Relaxed surfaces of Ni3Ge (Pm-3m)

Miller indices refer to the conventional cell with roughly a = 3.5 Å. A slab's termination, or an adsorbate's site, needn't be the most stable one. Unless it was free, the lattice is the bulk crystal's, which may come from another functional.

A (111) slab (5 Ge and 15 Ni atoms, net moment 3 μB), relaxed in r2SCAN:
20
Lattice="4.996 0 0 2.498 4.3266 0 0 0 22.1384" pbc="T T F"
Ge 0 0 6.892
Ni 3.749 2.164 7.038
Ni 6.243 2.164 7.038
Ni 4.996 4.325 7.038
Ni 1.245 0.719 9.03
Ni 3.751 0.719 9.03
Ni 2.498 2.889 9.03
Ge 4.996 2.884 9.03
Ge 2.498 1.442 11.069
Ni 4.996 1.442 11.069
Ni 3.747 3.606 11.069
Ni 6.245 3.606 11.069
Ge 0 0 13.108
Ni 3.751 2.165 13.109
Ni 6.241 2.165 13.109
Ni 4.996 4.322 13.109
Ni 1.247 0.72 15.101
Ni 3.749 0.72 15.101
Ni 2.498 2.887 15.101
Ge 4.996 2.884 15.247

A (111) slab with F added as an adsorbate (1 F, 15 Ge and 45 Ni atoms, net moment 8.3 μB), relaxed in r2SCAN with the first 36 atoms held:
61
Lattice="7.4939 4.3266 0 0 8.6533 0 0 0 22.1384" pbc="T T F"
Ge 0 0 5.642
Ge 2.498 4.327 5.642
Ge 4.996 8.653 5.642
Ni 1.247 2.164 5.788
Ni 3.749 2.164 5.788
Ni 0 4.325 5.788
Ni 4.996 4.325 5.788
Ni 1.251 6.491 5.788
Ni 3.745 6.491 5.788
Ni 6.247 6.491 5.788
Ni 2.498 8.651 5.788
Ni 6.243 10.818 5.788
Ni 1.245 0.719 7.78
Ge 0 2.884 7.78
Ni 2.498 2.889 7.78
Ge 4.996 2.884 7.78
Ni 1.253 5.046 7.78
Ni 3.743 5.046 7.78
Ni 6.249 5.046 7.78
Ni 0 7.215 7.78
Ge 2.498 7.211 7.78
Ni 4.996 7.215 7.78
Ni 3.751 9.372 7.78
Ni 6.241 9.372 7.78
Ni 0 1.442 9.819
Ge 2.498 1.442 9.819
Ni 1.249 3.606 9.819
Ni 3.747 3.606 9.819
Ni 6.245 3.606 9.819
Ge 0 5.769 9.819
Ni 2.498 5.769 9.819
Ge 4.996 5.769 9.819
Ni 1.249 7.932 9.819
Ni 3.747 7.932 9.819
Ni 6.245 7.932 9.819
Ni 4.996 10.095 9.819
Ge 0 0 11.833
Ni 3.739 2.159 11.849
Ni 0 4.336 11.849
Ge 2.498 4.327 11.845
Ni 3.755 6.485 11.849
Ge 4.996 8.653 11.845
Ni 1.237 2.153 11.873
Ni 5.011 4.322 11.873
Ni 1.246 6.506 11.873
Ni 6.257 6.48 11.873
Ni 2.483 8.649 11.873
Ni 6.248 10.832 11.873
Ni 1.246 0.72 13.905
Ge 4.915 2.838 13.946
Ni 2.465 2.891 13.851
Ge 0 2.978 13.946
Ni 3.758 5.016 13.851
Ni 6.248 5.046 13.905
Ni 1.271 5.073 13.851
Ni 0 7.215 13.905
Ge 2.579 7.165 13.946
Ni 5.029 7.218 13.851
Ni 3.736 9.343 13.851
Ni 6.223 9.4 13.851
F 0 0 15.355
